Relaxed point defects in NaK3Zn12O14 (Pm)

Each is one defect in a periodic cell, named by the atoms that it adds and removes. Nearby atoms may have rearranged, and its site needn't be the most stable one. Unless it was free, the lattice is the bulk crystal's, which may come from another functional.

Li in place of one Zn atom (K9LiNa3O42Zn35, charge -1), relaxed in r2SCAN+rVV10:
90
Lattice="0 -9.8798 0 -10.7803 0 -0.0075 -0.0453 0 -10.8233" pbc="T T T"
O -10.774 -6.675 -10.782
O -10.795 -3.376 -10.799
O -3.346 -3.379 -10.751
O -10.774 -0.083 -10.781
O -3.359 -6.68 -10.729
O -3.362 -0.083 -10.727
Zn -7.006 -5.039 -9.908
Zn -7.008 -1.707 -9.904
Li -7.041 -8.319 -9.835
Zn -9.252 -6.743 -9.673
Zn -9.252 -0.034 -9.668
Zn -9.367 -3.394 -9.596
K -1.491 -8.314 -9.163
Zn -4.515 -6.724 -9.174
K -1.492 -5.046 -9.17
Zn -4.444 -3.393 -9.161
K -1.493 -1.708 -9.166
Zn -4.517 -0.059 -9.165
O -5.455 -5.034 -8.755
O -5.454 -1.758 -8.761
O -8.639 -8.328 -8.678
O -5.488 -8.329 -8.67
O -8.678 -5.042 -8.727
O -8.684 -1.746 -8.734
O -3.325 -6.626 -7.496
O -3.325 -3.343 -7.482
O -3.323 -0.052 -7.493
O -0.099 -6.669 -7.255
O -0.077 -3.374 -7.295
O -0.096 -0.079 -7.253
Zn -9.818 -8.31 -7.113
Zn -9.823 -5.035 -7.103
Zn -9.818 -1.708 -7.105
Na -6.858 -9.629 -6.99
Na -6.847 -6.453 -7.002
Na -6.812 -3.082 -6.931
Zn -4.241 -8.299 -6.848
Zn -4.187 -5.021 -6.785
Zn -4.165 -1.707 -6.773
Zn -1.7 -3.366 -6.259
Zn -1.728 -6.666 -6.247
Zn -1.725 -0.056 -6.247
O -5.603 -8.002 -5.594
O -5.616 -4.707 -5.626
O -5.624 -1.411 -5.641
O -8.701 -8.334 -5.486
O -8.705 -5.047 -5.491
O -8.702 -1.753 -5.494
O -2.184 -8.3 -5.251
O -2.186 -5.003 -5.272
O -2.198 -1.72 -5.278
Zn -9.218 -0.101 -4.55
Zn -9.224 -6.69 -4.54
Zn -9.214 -3.394 -4.544
Zn -6.88 -8.309 -4.27
Zn -6.883 -5.034 -4.292
Zn -6.876 -1.712 -4.283
K -3.998 -6.621 -3.873
K -3.995 -3.329 -3.872
K -4.012 -0.016 -3.889
Zn -1.014 -8.323 -3.715
Zn -1.023 -5.028 -3.721
Zn -1.028 -1.73 -3.727
O -10.77 -6.672 -3.407
O -10.774 -3.379 -3.433
O -7.505 -3.348 -3.362
O -10.766 -0.094 -3.42
O -7.52 -6.639 -3.346
O -7.517 -0.055 -3.35
O -5.343 -8.306 -2.014
O -2.082 -8.327 -2.016
O -5.352 -5.024 -1.982
O -2.089 -5.04 -2.022
O -5.352 -1.707 -1.994
O -2.089 -1.731 -2.025
Zn -6.397 -6.679 -1.66
Zn -6.368 -3.367 -1.704
Zn -6.397 -0.055 -1.662
K -9.24 -8.321 -1.615
K -9.269 -5.02 -1.608
K -9.271 -1.735 -1.611
Zn -1.336 -6.685 -1.193
Zn -1.379 -3.386 -1.184
Zn -1.344 -0.092 -1.186
Zn -3.777 -8.321 -0.905
Zn -3.777 -5.042 -0.896
Zn -3.779 -1.718 -0.9
O -7.425 -3.376 -0.057
O -7.452 -6.667 -0.045
O -7.452 -0.086 -0.047
